Relaxed surfaces of Te2Ge3O12 (P213)

Miller indices refer to the conventional cell with roughly a = 10.1 Å. A slab's termination, or an adsorbate's site, needn't be the most stable one. Unless it was free, the lattice is the bulk crystal's, which may come from another functional.

A (111) slab (24 Ge, 96 O and 16 Te atoms), relaxed in r2SCAN with the first 52 atoms held:
136
Lattice="14.1655 0 0 7.0828 12.2677 0 0 0 26.6356" pbc="T T F"
O 4.291 1.478 11.601
O 10.74 2.977 11.601
O 6.218 7.813 11.601
Te 14.166 8.178 11.874
O 1.527 0.187 12.016
O 13.24 1.229 12.016
O 6.481 10.852 12.016
O 8.156 1.315 12.258
O 4.143 4.547 12.258
O 8.949 6.406 12.258
Ge 2.933 1.021 12.598
Ge 11.815 2.029 12.598
Ge 6.501 9.217 12.598
O 14.081 6.588 12.913
O 15.585 8.9 12.913
O 12.831 9.047 12.913
O 10.738 0.823 13.278
O 2.427 2.557 13.278
O 8.084 8.888 13.278
O 12.455 3.199 13.723
O 19.333 9.186 13.723
O 10.709 12.15 13.723
O 16.18 5.081 13.769
O 10.476 7.983 13.769
O 15.841 11.471 13.769
O 5.067 2.794 13.949
O 9.213 2.991 13.949
O 6.969 6.483 13.949
Te 8.957 1.082 13.964
Te 3.541 3.97 13.964
Te 8.75 7.216 13.964
Ge 14.774 5.908 14.362
Ge 11.895 8.786 14.362
Ge 15.827 9.841 14.362
O 7.231 1.154 14.752
O 4.467 5.429 14.752
O 9.551 5.685 14.752
O 13.416 5.12 15.125
O 17.189 9.059 15.125
O 11.891 10.357 15.125
Ge 5.812 1.981 15.312
O 14.684 2.791 15.314
Ge 9.544 4.043 15.312
Ge 5.892 6.244 15.312
O 9.241 10.423 15.314
O 18.572 11.321 15.314
Te 12.887 3.351 15.568
O 15.28 7.061 15.583
O 12.64 7.772 15.583
Te 18.986 9.485 15.568
O 14.576 9.703 15.583
Te 10.624 11.7 15.568
O 1.618 0.201 7.555
O 13.182 1.301 7.555
O 6.448 10.766 7.555
O 15.505 3.113 7.745
O 9.109 9.552 7.745
O 17.883 11.871 7.745
Ge 14.832 1.58 8.115
Ge 8.118 10.901 8.115
Ge 19.547 12.054 8.115
Te 15.8 5.069 8.158
O 12.139 6.93 8.194
O 16.26 7.048 8.194
Te 10.656 8.318 8.158
O 14.097 10.557 8.194
Te 16.041 11.148 8.158
O 4.427 0.611 8.299
O 11.423 3.528 8.299
O 5.399 8.129 8.299
O 14.168 5.168 9.109
O 11.557 9.681 9.109
O 16.771 9.686 9.109
O 9.361 2.284 9.552
O 4.38 3.019 9.552
Ge 12.789 6.146 9.591
O 7.507 6.965 9.552
Ge 16.615 8.002 9.591
Ge 13.094 10.387 9.591
Te 5.005 1.231 9.858
O 14.818 1.486 9.897
Te 10.597 3.719 9.858
O 16.656 4.89 9.875
Te 5.646 7.318 9.858
O 10.073 7.666 9.875
O 8.044 10.96 9.897
O 15.768 11.979 9.875
O 19.635 12.089 9.897
O 6.741 1.954 9.989
O 9.103 4.861 9.989
O 5.404 5.453 9.989
Ge 8.297 1.294 10.512
Ge 4.055 4.435 10.512
O 11.748 5.091 10.542
Ge 8.896 6.539 10.512
O 18.048 7.629 10.542
O 12.7 11.816 10.542
O 12.833 7.442 10.765
O 15.47 7.393 10.765
O 14.194 9.701 10.765
Te 0 0 10.9
O 9.634 1.121 15.733
O 3.237 3.364 15.733
O 8.377 7.783 15.733
O 2.142 0.69 16.039
O 4.876 0.722 16.001
O 12.497 1.51 16.039
O 11.103 3.862 16.001
O 5.27 7.684 16.001
O 6.61 10.067 16.039
Ge 11.15 0.434 16.315
Ge 1.883 2.394 16.315
Ge 8.215 9.44 16.315
Te 14.166 8.178 16.723
O 5.961 2.957 16.787
O 8.625 3.684 16.787
O 6.663 5.627 16.787
O 13.153 3.731 17.408
O 18.523 9.525 17.408
O 10.821 11.279 17.408
Te 7.083 4.089 17.715
O 15.8 4.482 17.692
O 10.147 8.611 17.692
O 16.55 11.443 17.692
O 13.757 6.656 17.794
O 15.689 8.586 17.794
O 13.051 9.293 17.794
O 15.889 3.032 17.974
O 8.847 9.259 17.974
O 17.761 12.244 17.974
Ge 14.118 4.973 18.244
Ge 16.965 9.741 18.244
Ge 11.413 9.822 18.244
O 13.869 4.813 19.919
O 17.228 9.604 19.919
O 11.399 10.118 19.919

A (110) slab (24 Ge, 96 O and 16 Te atoms), relaxed in r2SCAN with the first 52 atoms held:
136
Lattice="10.0165 0 0 0 14.1655 0 0 0 28.2343" pbc="T T F"
O 4.687 5.216 11.421
O 9.568 2.274 11.481
O 9.732 4.925 11.597
O 6.847 3.689 11.745
Ge 7.846 2.271 11.765
O 5.214 0.085 11.851
O 8.509 11.142 12.231
O 9.299 13.755 12.233
Te 6.333 5.415 12.346
O 9.81 7.578 12.262
Te 9.112 9.345 12.346
O 3.169 10.022 12.494
O 5.726 7.196 12.757
O 1.508 3.425 12.865
Ge 9.529 6.003 12.955
O 7.722 1.525 13.347
O 4.478 12.151 13.42
Ge 5.495 13.557 13.427
O 7.883 5.671 13.461
O 0.284 9.875 13.73
O 7.923 8.913 13.766
O 7.142 13.051 13.758
O 5.538 4.615 13.874
Te 8.692 0 14.014
Ge 6.318 8.273 14.008
O 5.329 9.699 14.022
O 0.321 0.925 14.213
Ge 1.31 2.351 14.226
Te 3.683 10.624 14.22
O 0.53 6.01 14.361
O 5.293 0.749 14.505
O 2.915 1.711 14.468
O 2.133 11.739 14.476
O 2.875 4.953 14.773
Ge 0.487 11.233 14.808
O 9.486 12.638 14.815
O 2.714 9.099 14.887
Ge 4.521 4.622 15.279
O 6.516 7.199 15.37
O 0.718 3.428 15.477
O 8.178 0.602 15.74
Te 4.104 1.279 15.888
Te 1.325 5.209 15.888
O 4.802 3.046 15.973
O 4.29 11.035 16.001
O 3.5 13.647 16.004
O 0.206 10.539 16.384
O 1.839 6.935 16.49
Ge 2.837 8.353 16.47
O 4.724 5.7 16.637
O 9.696 5.408 16.813
O 4.56 8.35 16.753
O 8.97 5.27 7.071
O 0.067 12.647 7.08
Te 3.212 3.496 7.245
O 1.907 4.807 7.316
O 2.911 8.415 7.453
O 2.798 12.007 7.661
O 2.333 1.929 7.792
O 5.846 7.652 7.773
Ge 0.246 5.264 8.071
O 0.686 10.078 8.214
O 6.271 13.966 8.291
O 7.054 8.094 8.427
Ge 1.382 8.509 8.429
Te 1.003 12.12 8.473
O 4.75 10.105 8.647
O 0.596 7.01 8.686
Te 4.269 8.26 8.781
O 4.092 3.793 8.903
O 3.75 6.434 8.909
Ge 3.879 11.585 8.969
O 0.262 3.891 9.276
O 1.611 13.799 9.341
Ge 2.611 1.055 9.353
O 4.309 1.094 9.627
O 9.773 12.024 9.892
Ge 3.708 5.098 10.026
O 2.61 8.629 9.958
O 2.389 11.303 10.038
Te 5.866 14.11 10.019
O 4.62 12.589 10.093
Ge 6.93 7.776 10.198
O 7.151 1.356 10.449
O 5.211 8.172 10.418
O 2.061 2.146 10.62
O 7.077 12.724 10.64
O 2.162 4.976 10.777
O 7.224 6.154 10.78
O 7.914 9.007 10.894
Te 0.885 3.56 11.037
O 0.466 9.676 11.06
Ge 2.156 9.943 11.128
Ge 8.681 12.508 11.152
Ge 7.164 0.681 17.107
Ge 3.673 12.282 17.083
O 5.475 0.948 17.174
Te 5.893 7.065 17.197
O 2.906 1.618 17.34
O 2.216 4.47 17.454
O 7.17 5.648 17.458
O 7.069 8.478 17.615
O 2.068 12.066 17.594
O 0.203 2.453 17.816
O 2.143 9.268 17.786
Ge 1.921 2.848 18.037
O 9.629 12.201 18.141
Ge 8.717 5.526 18.208
Te 0.858 10.68 18.215
O 7.397 13.487 18.196
O 7.618 1.995 18.276
O 4.765 12.765 18.342
O 9.317 9.53 18.607
Ge 7.619 9.569 18.881
O 6.62 10.99 18.894
O 5.27 6.733 18.958
O 8.759 4.19 19.325
O 9.1 6.831 19.331
Ge 8.888 13.204 19.265
Te 9.277 2.364 19.453
O 5.604 3.614 19.548
O 9.759 0.52 19.587
Ge 6.39 2.115 19.805
O 2.046 2.531 19.807
Te 6.011 12.669 19.761
O 1.262 10.824 19.943
O 5.695 0.546 20.021
Ge 5.254 5.36 20.164
O 7.341 8.696 20.442
O 0.838 2.973 20.461
O 7.806 12.783 20.573
O 7.92 2.209 20.781
O 6.915 5.817 20.918
Te 8.22 7.128 20.989
O 3.961 5.355 21.163
O 5.075 12.143 21.154
